Relaxed surfaces of BaAl2Si2O8 (P4222)

Miller indices refer to the conventional cell with roughly a = 8.3 Å, c = 5.8 Å. A slab's termination, or an adsorbate's site, needn't be the most stable one. Unless it was free, the lattice is the bulk crystal's, which may come from another functional.

A (100) slab (16 Al, 8 Ba, 64 O and 16 Si atoms), relaxed in PBEsol with the first 62 atoms held:
104
Lattice="8.6371 0 0 0 11.6431 0 0 0 33.0743" pbc="T T F"
O 2.022 1.401 12.147
O 6.615 4.42 12.147
O 2.022 7.223 12.147
O 6.615 10.242 12.147
Ba 4.319 2.911 12.219
Ba 4.319 8.732 12.219
O 6.615 1.401 12.291
O 2.022 4.42 12.291
O 6.615 7.223 12.291
O 2.022 10.242 12.291
Al 1.626 1.455 13.845
Al 7.011 4.366 13.845
Al 1.626 7.277 13.845
Al 7.011 10.188 13.845
Si 6.977 1.455 13.879
Si 1.66 4.366 13.879
Si 6.977 7.277 13.879
Si 1.66 10.188 13.879
O 8.565 1.509 14.24
O 0.072 4.312 14.24
O 8.565 7.331 14.24
O 0.072 10.134 14.24
O 6.257 2.846 14.382
O 2.38 2.975 14.382
O 6.257 8.668 14.382
O 2.38 8.797 14.382
O 6.474 0.064 14.599
O 2.164 5.757 14.599
O 6.474 5.886 14.599
O 2.164 11.579 14.599
Ba 0 0 16.537
Ba 0 5.822 16.537
O 2.164 0.064 18.476
O 6.474 5.757 18.476
O 2.164 5.886 18.476
O 6.474 11.579 18.476
O 2.38 2.846 18.692
O 6.257 2.975 18.692
O 2.38 8.668 18.692
O 6.257 8.797 18.692
O 0.072 1.509 18.834
O 8.565 4.312 18.834
O 0.072 7.331 18.834
O 8.565 10.134 18.834
Si 1.66 1.455 19.196
Al 7.011 1.455 19.23
Al 1.626 4.366 19.23
Si 6.977 4.366 19.196
Si 1.66 7.277 19.196
Al 7.011 7.277 19.23
Al 1.626 10.188 19.23
Si 6.977 10.188 19.196
O 2.022 1.401 20.784
O 6.615 4.42 20.784
O 2.022 7.223 20.784
O 6.615 10.242 20.784
O 6.615 1.401 20.928
Ba 4.319 2.911 20.856
O 2.022 4.42 20.928
O 6.615 7.223 20.928
Ba 4.319 8.732 20.856
O 2.022 10.242 20.928
Ba 0 0 8.214
O 2.115 0.06 9.809
O 6.522 11.583 9.809
O 6.383 5.75 9.885
O 2.254 5.893 9.885
O 2.367 2.845 10.032
O 6.231 2.973 10.039
O 2.406 8.67 10.039
O 6.27 8.798 10.032
O 0.065 1.477 10.185
O 8.573 10.166 10.185
O 8.551 4.242 10.301
O 0.086 7.401 10.301
Si 6.972 4.389 10.545
Si 1.665 7.254 10.545
Si 1.664 1.481 10.573
Al 6.996 1.502 10.614
Al 1.603 4.414 10.566
Al 7.034 7.229 10.566
Al 1.642 10.141 10.614
Si 6.973 10.162 10.573
Al 1.603 1.408 22.508
Si 6.972 1.432 22.529
Si 1.664 4.34 22.502
Al 6.996 4.32 22.46
Al 1.642 7.323 22.46
Si 6.973 7.303 22.502
Si 1.665 10.211 22.529
Al 7.034 10.235 22.508
O 8.551 1.58 22.773
O 0.086 10.063 22.773
O 0.065 4.345 22.889
O 8.573 7.298 22.889
O 6.231 2.849 23.035
O 2.367 2.977 23.042
O 6.27 8.666 23.042
O 2.406 8.795 23.035
O 6.383 0.071 23.189
O 2.254 11.572 23.189
O 2.115 5.762 23.266
O 6.522 5.881 23.266
Ba 0 5.822 24.86

A (112) slab (16 Al, 8 Ba, 64 O and 16 Si atoms), relaxed in PBEsol with the first 42 atoms held:
104
Lattice="12.2148 0 0 0 13.5311 0 0 0 26.295" pbc="T T F"
O 10.836 5.743 11.245
O 4.627 12.37 11.192
O 7.588 12.417 11.289
O 0.153 7.882 11.707
Ba 3.054 1 11.834
O 5.954 1.172 11.823
Al 2.3 4.383 11.834
Al 9.915 4.383 11.834
O 5.954 7.594 11.844
Ba 3.054 7.766 11.834
Si 3.76 11.149 11.834
Si 8.455 11.149 11.834
O 0.153 0.884 11.96
O 10.836 3.023 12.422
O 7.588 9.881 12.378
O 1.379 3.07 12.519
O 4.627 9.927 12.476
Si 0 2.264 12.844
Al 6.107 9.073 12.823
O 2.894 11.885 13.023
O 3.213 5.175 13.14
O 9.32 11.609 13.155
O 9.002 4.899 13.272
Si 6.107 0.989 13.451
Al 0 7.711 13.472
O 7.486 0.183 13.776
O 10.734 6.857 13.819
O 4.729 0.23 13.873
O 1.481 6.903 13.917
O 6.261 2.369 14.335
O 12.062 2.081 14.472
Ba 9.161 2.253 14.461
Si 2.348 5.635 14.461
Si 9.867 5.635 14.461
Ba 9.161 9.018 14.461
O 12.062 9.19 14.451
Al 3.808 12.401 14.461
Al 8.407 12.401 14.461
O 6.261 8.902 14.588
O 1.481 4.367 15.006
O 4.729 11.041 15.05
O 10.734 4.414 15.103
O 1.635 3.949 8.121
O 10.853 4.109 8.089
O 7.675 11.166 8.182
O 4.955 10.982 8.303
Al 0.189 4.845 8.546
Si 6.289 11.838 8.496
O 9.393 8.71 8.619
Ba 9.187 6.294 8.723
O 6.149 13.294 9.084
O 12.198 6.5 9.171
Al 8.265 9.821 9.237
O 10.869 1.537 9.423
Si 10.727 3.118 9.439
Si 1.649 3.013 9.47
O 6.932 6.644 9.487
Al 4.626 9.792 9.549
O 1.494 1.414 9.562
O 4.495 8.034 9.666
Ba 11.643 10.228 9.667
O 6.533 9.36 9.848
O 12.186 12.412 9.846
O 0.097 3.653 10.015
Al 12.172 0.551 10.17
Si 6.067 7.731 10.2
O 9.452 3.74 10.256
O 2.889 3.465 10.449
O 3.172 10.32 10.52
O 9.262 10.548 10.562
Si 0.009 6.452 10.838
Al 6.153 13.248 10.882
O 1.44 5.754 11.17
O 7.548 11.03 15.125
Al 0.046 3.536 15.413
Si 6.116 10.332 15.457
O 3.155 6.236 15.733
O 9.279 6.464 15.775
O 8.996 13.319 15.846
O 3.345 13.044 16.039
Al 6.065 2.702 16.125
Si 12.175 9.053 16.095
O 6.204 13.131 16.281
O 6.079 4.372 16.449
O 0.426 7.424 16.447
Ba 5.535 6.556 16.628
O 10.602 8.75 16.629
O 7.601 1.839 16.733
Al 10.733 6.992 16.746
Si 7.756 0.24 16.825
O 0.825 10.14 16.808
Si 4.62 0.135 16.857
O 4.761 1.716 16.872
Al 2.157 6.963 17.058
O 6.09 10.284 17.124
O 0.042 3.49 17.211
Ba 3.079 10.49 17.572
O 3.285 8.074 17.676
Al 6.296 11.939 17.75
Si 0.182 4.946 17.8
O 11.063 5.802 17.992
O 1.568 5.618 18.113
O 4.745 12.675 18.206
O 7.742 12.835 18.174

A (102) slab (16 Al, 8 Ba, 64 O and 16 Si atoms), relaxed in PBEsol with the first 51 atoms held:
104
Lattice="8.6371 0 0 0 18.2289 0 0 0 28.2314" pbc="T T F"
O 6.257 8.903 11.987
O 8.565 13.337 12.04
O 0.072 4.257 12.142
O 2.38 8.944 12.109
O 2.164 17.812 12.056
Si 1.66 3.897 12.206
Al 7.011 3.865 12.217
Al 1.626 12.979 12.217
Si 6.977 13.012 12.206
O 6.474 17.853 12.179
O 6.615 2.239 12.708
O 2.022 2.375 12.662
Ba 0 15.996 12.737
O 2.022 11.387 12.811
O 6.615 11.524 12.765
Al 1.626 0.783 13.256
Si 6.977 0.751 13.267
O 0.072 9.505 13.331
Si 1.66 9.865 13.267
Al 7.011 9.897 13.256
O 6.474 14.138 13.294
O 8.565 0.425 13.433
O 2.38 4.818 13.364
O 2.164 14.179 13.417
O 6.257 4.86 13.486
Ba 4.319 2.789 14.116
O 6.257 0.718 14.746
O 8.565 5.152 14.798
O 2.164 9.627 14.815
O 2.38 0.759 14.868
O 6.474 9.668 14.937
O 0.072 14.301 14.9
Al 1.626 4.795 14.976
Si 6.977 4.827 14.965
Si 1.66 13.941 14.965
Al 7.011 13.909 14.976
O 2.022 12.419 15.421
O 6.615 3.339 15.523
Ba 0 7.811 15.495
O 6.615 12.283 15.467
O 2.022 3.203 15.569
Si 1.66 1.68 16.025
Al 7.011 1.712 16.014
Al 1.626 10.827 16.014
Si 6.977 10.795 16.025
O 0.072 1.32 16.09
O 6.474 5.953 16.053
O 2.38 14.862 16.122
O 2.164 5.994 16.175
O 8.565 10.469 16.192
O 6.257 14.904 16.244
O 5.589 2.912 8.143
Ba 4.169 0.821 8.456
O 0.138 12.172 8.773
O 8.29 3.093 8.947
Si 6.663 2.808 9.296
O 2.884 17.207 9.497
Ba 7.964 5.89 9.585
O 2.196 10.284 9.57
O 6.547 1.181 9.734
O 6.2 7.427 9.706
O 6.519 10.144 9.694
O 1.842 1.259 9.823
Si 1.322 11.68 9.774
Al 1.038 2.758 9.926
Al 7.466 11.611 9.876
O 8.495 8.298 10.422
Si 6.832 8.685 10.447
O 0.187 17.472 10.39
Si 1.829 17.913 10.438
O 6.439 3.874 10.543
O 2.245 12.788 10.538
O 2.036 4.014 10.592
O 6.432 12.856 10.645
Al 7.396 0.132 10.764
Al 1.19 9.357 10.785
O 0.23 10.929 10.868
Ba 4.338 10.813 11.248
Ba 4.374 12.965 17.148
O 8.391 3.795 17.331
O 0.255 12.913 17.354
Al 1.216 14.473 17.481
O 2.046 1.728 17.62
Al 7.379 5.391 17.565
O 6.439 11.017 17.581
O 6.584 1.749 17.746
O 0.068 6.484 17.739
O 2.27 11.074 17.673
Si 1.761 6.167 17.8
Si 6.879 15.217 17.772
O 8.547 15.569 17.76
Al 1.24 3.206 18.293
O 2.442 7.484 18.347
Si 7.339 3.052 18.437
Al 7.487 12.251 18.368
O 2.009 4.714 18.547
Si 1.337 12.145 18.465
O 6.569 13.748 18.537
O 6.293 16.516 18.463
O 6.475 4.387 18.737
O 2.214 13.546 18.681
Ba 8.164 18.059 18.729
O 8.555 2.463 19.382
O 0.148 11.68 19.458

A (111) slab (12 Al, 6 Ba, 48 O and 12 Si atoms), relaxed in PBEsol with the first 28 atoms held:
78
Lattice="10.4159 0 0 3.2537 9.8946 0 0 0 28.4416" pbc="T T F"
Al 6.07 1.555 12.114
Al 3.373 5.281 12.114
Al 1.747 1.264 12.634
O 0.451 0.138 13.104
O 6.429 2.951 13.096
O 1.899 5.341 13.108
O 3.185 0.478 13.23
O 4.751 5.141 13.174
Ba 5.535 7.776 13.167
O 5.846 0.265 13.32
O 1.388 2.833 13.308
O 7.293 5.468 13.324
Si 6.099 4.414 13.734
Si 4.472 0.338 14.221
Si 1.718 4.142 14.221
Si 0.092 0.066 14.708
O 3.066 4.047 15.133
O 7.365 8.905 15.122
O 12.387 9.155 15.118
O 4.742 1.604 15.211
O 10.238 1.573 15.267
Ba 7.49 1.652 15.274
O 5.918 4.095 15.337
O 10.939 4.345 15.333
O 4.632 9.19 15.345
Al 4.444 3.216 15.808
Al 10.536 2.926 16.328
Al 6.07 9.094 16.328
O 8.437 2.936 8.607
O 7.878 6.217 8.691
Al 8.647 4.66 8.775
Ba 7.217 9.414 8.82
O 3.508 2.598 8.903
O 4.453 5.783 8.908
O 10.194 5.514 9.072
O 9.398 8.383 9.11
Al 4.464 4.108 9.223
O 6.018 3.429 9.42
Si 9.22 6.872 9.505
O 5.234 8.349 9.646
Si 7.419 2.83 9.912
Si 4.856 6.864 10.085
Si 3.331 2.335 10.511
O 8.165 4.149 10.708
O 7.346 1.567 10.891
O 1.898 1.72 10.934
O 3.404 3.978 10.903
O 6.142 6.319 10.992
O 4.571 1.53 11.136
O 9.039 6.588 11.144
Ba 10.801 4.249 11.183
O 3.651 6.769 11.245
Al 7.614 5.649 11.563
Al 12.199 8.629 16.783
O 8.989 2.916 17.22
O 3.376 0.469 17.428
O 10.512 8.346 17.361
O 1.335 2.239 17.501
O 3.989 3.102 17.534
O 2.949 7.591 17.519
O 5.633 7.875 17.496
O 8.87 0.274 17.787
Si 2.971 1.923 17.958
Si 8.718 1.869 18.423
O 8.439 6.736 18.399
Si 4.27 7.976 18.416
Si 9.918 7.244 18.635
Al 10.484 9.737 18.602
O 7.141 1.599 18.807
Ba 2.772 5.197 18.926
O 11.078 6.249 19.033
O 4.211 9.484 19.054
Al 0.924 1.304 19.158
O 2.564 1.905 19.558
O 9.804 1.979 19.611
O 4.482 6.894 19.59
Ba 6.99 7.997 19.721
O 9.749 8.616 19.684

A (101) slab (12 Al, 6 Ba, 48 O and 12 Si atoms), relaxed in PBEsol with the first 44 atoms held:
78
Lattice="8.6371 0 0 0 10.4159 0 0 0 32.8358" pbc="T T F"
O 6.474 8.445 12.62
O 6.257 3.05 12.746
O 2.164 8.517 12.727
O 6.615 5.784 12.802
O 2.38 3.122 12.853
O 2.022 5.664 12.882
Si 1.66 4.317 13.725
Al 7.011 4.346 13.706
O 0.072 3.987 13.883
O 0.072 9.028 14.126
Si 1.66 8.698 14.283
Al 7.011 8.669 14.302
O 2.022 7.35 15.126
O 6.615 7.231 15.207
O 2.38 9.892 15.155
O 2.164 4.498 15.281
O 6.257 9.964 15.262
O 6.474 4.57 15.388
Si 6.977 5.944 16.139
Al 1.626 5.972 16.12
O 8.565 0.178 16.45
Ba 0 2.926 16.418
O 8.565 5.674 16.386
Ba 4.319 8.134 16.418
Al 1.626 10.296 16.716
Si 6.977 10.324 16.697
O 6.474 1.283 17.448
O 2.164 1.355 17.555
O 6.257 6.304 17.574
O 6.615 9.037 17.629
O 2.38 6.376 17.681
O 2.022 8.918 17.71
Al 7.011 7.599 18.534
Si 1.66 7.571 18.553
O 0.072 7.241 18.71
O 0.072 1.865 18.953
Si 1.66 1.535 19.111
Al 7.011 1.507 19.13
O 6.615 0.069 20.034
O 2.022 0.188 19.954
O 2.38 2.73 19.983
O 6.257 2.802 20.089
O 2.164 7.751 20.108
O 6.474 7.823 20.215
O 3.209 5.038 8.53
O 0.41 5.878 8.785
Si 1.912 5.468 9.318
Al 7.879 5.729 10.036
O 1.568 4.132 10.317
O 2.423 6.658 10.378
O 6.415 6.803 10.373
O 6.116 1.657 10.48
O 7.21 4.16 10.477
Ba 4.45 4.814 10.688
Ba 7.352 10.1 10.716
Si 6.966 2.741 11.293
O 8.492 2.011 11.467
Al 1.246 3.029 11.537
O 8.557 6.932 11.459
Al 1.695 7.047 11.909
Si 6.948 7.049 11.923
Al 1.695 9.222 20.927
Si 6.948 9.219 20.913
Al 1.246 2.824 21.299
O 8.492 3.841 21.369
O 8.557 9.336 21.377
Si 6.966 3.112 21.542
Ba 4.45 1.038 22.148
Ba 7.352 6.169 22.12
O 7.21 1.693 22.358
O 6.116 4.196 22.356
O 1.568 1.72 22.519
O 6.415 9.466 22.463
O 2.423 9.611 22.458
Al 7.879 0.124 22.8
Si 1.912 0.384 23.518
O 0.41 10.391 24.051
O 3.209 0.815 24.306

A (101) slab (20 Al, 10 Ba, 80 O and 20 Si atoms), relaxed in PBEsol with the first 44 atoms held:
130
Lattice="8.6371 0 0 0 10.4159 0 0 0 42.4906" pbc="T T F"
O 6.474 1.283 17.448
O 2.164 1.355 17.555
O 6.257 6.304 17.574
O 6.615 9.037 17.629
O 2.38 6.376 17.681
O 2.022 8.918 17.71
Al 7.011 7.599 18.534
Si 1.66 7.571 18.553
O 0.072 7.241 18.71
O 0.072 1.865 18.953
Si 1.66 1.535 19.111
Al 7.011 1.507 19.13
O 6.615 0.069 20.034
O 2.022 0.188 19.954
O 2.38 2.73 19.983
O 6.257 2.802 20.089
O 2.164 7.751 20.108
O 6.474 7.823 20.215
Al 1.626 9.226 20.947
Si 6.977 9.198 20.966
Ba 4.319 0.972 21.245
Ba 0 6.18 21.245
O 8.565 8.928 21.213
O 8.565 3.432 21.277
Al 1.626 3.134 21.543
Si 6.977 3.162 21.524
O 6.474 4.537 22.275
O 2.164 4.609 22.382
O 6.257 9.558 22.401
O 2.022 1.756 22.537
O 6.615 1.875 22.457
O 2.38 9.63 22.508
Si 1.66 0.409 23.38
Al 7.011 0.437 23.361
O 0.072 0.079 23.538
O 0.072 5.119 23.78
Si 1.66 4.789 23.938
Al 7.011 4.761 23.957
O 2.022 3.442 24.781
O 2.38 5.984 24.81
O 2.164 0.589 24.936
O 6.615 3.323 24.861
O 6.257 6.056 24.917
O 6.474 0.661 25.043
O 0.234 5.524 8.725
O 2.763 4.32 9.355
Si 1.572 5.312 9.65
Al 7.707 5.017 9.944
O 6.758 3.554 10.239
O 2.138 6.68 10.383
O 6.701 6.387 10.507
O 6.295 0.893 10.881
O 0.59 4.571 10.917
Ba 4.386 4.578 11.143
Ba 8.145 9.755 11.158
Si 6.926 2.275 11.304
O 8.568 1.892 11.504
Al 0.859 3.228 11.997
Al 1.716 7.014 12.043
Si 7.01 6.827 12.064
O 8.611 7.007 12.202
O 6.431 8.27 12.621
O 6.458 2.906 12.764
O 2.196 8.556 12.753
O 2.406 3.208 12.853
O 6.333 5.627 12.908
O 2.484 5.752 13.008
O 0.228 4.085 13.588
Al 7.011 4.262 13.705
Si 1.921 4.472 13.797
O 0.018 9.267 13.971
Si 1.561 8.806 14.231
Al 7.047 8.67 14.265
O 1.723 7.428 15.13
O 6.789 7.2 15.208
O 2.361 9.911 15.162
O 6.229 9.913 15.268
O 2.162 4.548 15.387
O 6.6 4.49 15.414
Si 7.022 5.906 16.169
Al 1.557 6.044 16.163
Ba 4.309 8.135 16.295
Ba 0.041 2.881 16.443
O 8.554 0.162 16.456
O 8.573 5.556 16.513
Al 1.617 10.288 16.721
Si 6.962 10.315 16.69
Si 6.962 2.046 25.8
Al 1.617 2.072 25.769
O 8.554 1.782 26.034
O 8.573 6.804 25.978
Ba 0.041 9.479 26.047
Ba 4.309 4.225 26.196
Al 1.557 6.316 26.327
Si 7.022 6.454 26.322
O 2.162 7.812 27.104
O 6.6 7.87 27.076
O 6.229 2.447 27.222
O 2.361 2.449 27.329
O 6.789 5.16 27.283
O 1.723 4.932 27.36
Al 7.047 3.69 28.226
Si 1.561 3.555 28.259
O 0.018 3.093 28.519
Si 1.921 7.888 28.693
Al 7.011 8.098 28.785
O 0.228 8.275 28.903
O 2.484 6.608 29.482
O 6.333 6.733 29.582
O 2.406 9.152 29.638
O 2.196 3.804 29.738
O 6.458 9.454 29.726
O 6.431 4.09 29.869
O 8.611 5.353 30.289
Al 1.716 5.346 30.448
Si 7.01 5.533 30.427
Al 0.859 9.132 30.493
O 8.568 0.052 30.986
Si 6.926 10.085 31.187
Ba 8.145 2.605 31.333
Ba 4.386 7.782 31.347
O 6.295 1.051 31.61
O 0.59 7.789 31.573
O 6.701 5.973 31.984
O 2.138 5.68 32.108
O 6.758 8.806 32.251
Al 7.707 7.343 32.547
Si 1.572 7.048 32.841
O 2.763 8.04 33.135
O 0.234 6.836 33.765

A (110) slab (8 Al, 4 Ba, 32 O and 8 Si atoms), relaxed in PBEsol with the first 18 atoms held:
52
Lattice="5.8215 0 0 0 12.2148 0 0 0 28.3333" pbc="T T F"
O 1.509 1.481 12.492
O 1.401 10.734 12.492
O 4.312 1.379 12.594
O 4.42 10.836 12.594
Al 1.455 0 13.413
Si 4.366 0 13.461
O 5.757 5.954 14.007
O 2.975 6.261 14.007
Ba 0 3.054 14.167
Ba 2.911 9.161 14.167
O 5.757 0.153 14.326
O 2.975 12.062 14.326
Al 1.455 6.107 14.921
Si 4.366 6.107 14.872
O 4.312 4.729 15.74
O 4.42 7.486 15.74
O 1.509 4.627 15.841
O 1.401 7.588 15.841
O 5.728 0.024 7.835
O 2.935 0.213 7.893
Ba 2.753 2.778 8.251
Si 4.369 0.015 8.744
Al 1.389 12.07 8.794
O 4.378 1.496 9.536
O 1.358 1.4 9.741
O 1.515 10.712 9.78
O 4.327 11.014 9.754
O 2.798 3.18 10.875
Si 1.409 2.297 11.111
Al 4.341 2.274 11.111
O 0.058 8.958 11.094
Si 1.44 9.818 11.121
Al 4.388 9.895 11.089
O 0.04 3.197 11.208
O 2.859 8.988 11.295
O 0.052 2.881 17.038
O 2.871 9.304 17.125
O 2.853 2.851 17.239
Si 1.471 3.711 17.212
Al 4.344 3.787 17.244
Si 1.502 8.404 17.222
Al 4.391 8.381 17.222
O 0.113 9.287 17.458
O 1.396 4.604 18.553
O 4.405 4.906 18.579
O 1.552 7.508 18.592
O 4.354 7.603 18.798
Al 1.521 5.963 19.539
Si 4.363 6.122 19.589
Ba 0.158 8.886 20.082
O 5.798 6.321 20.44
O 3.004 6.131 20.498
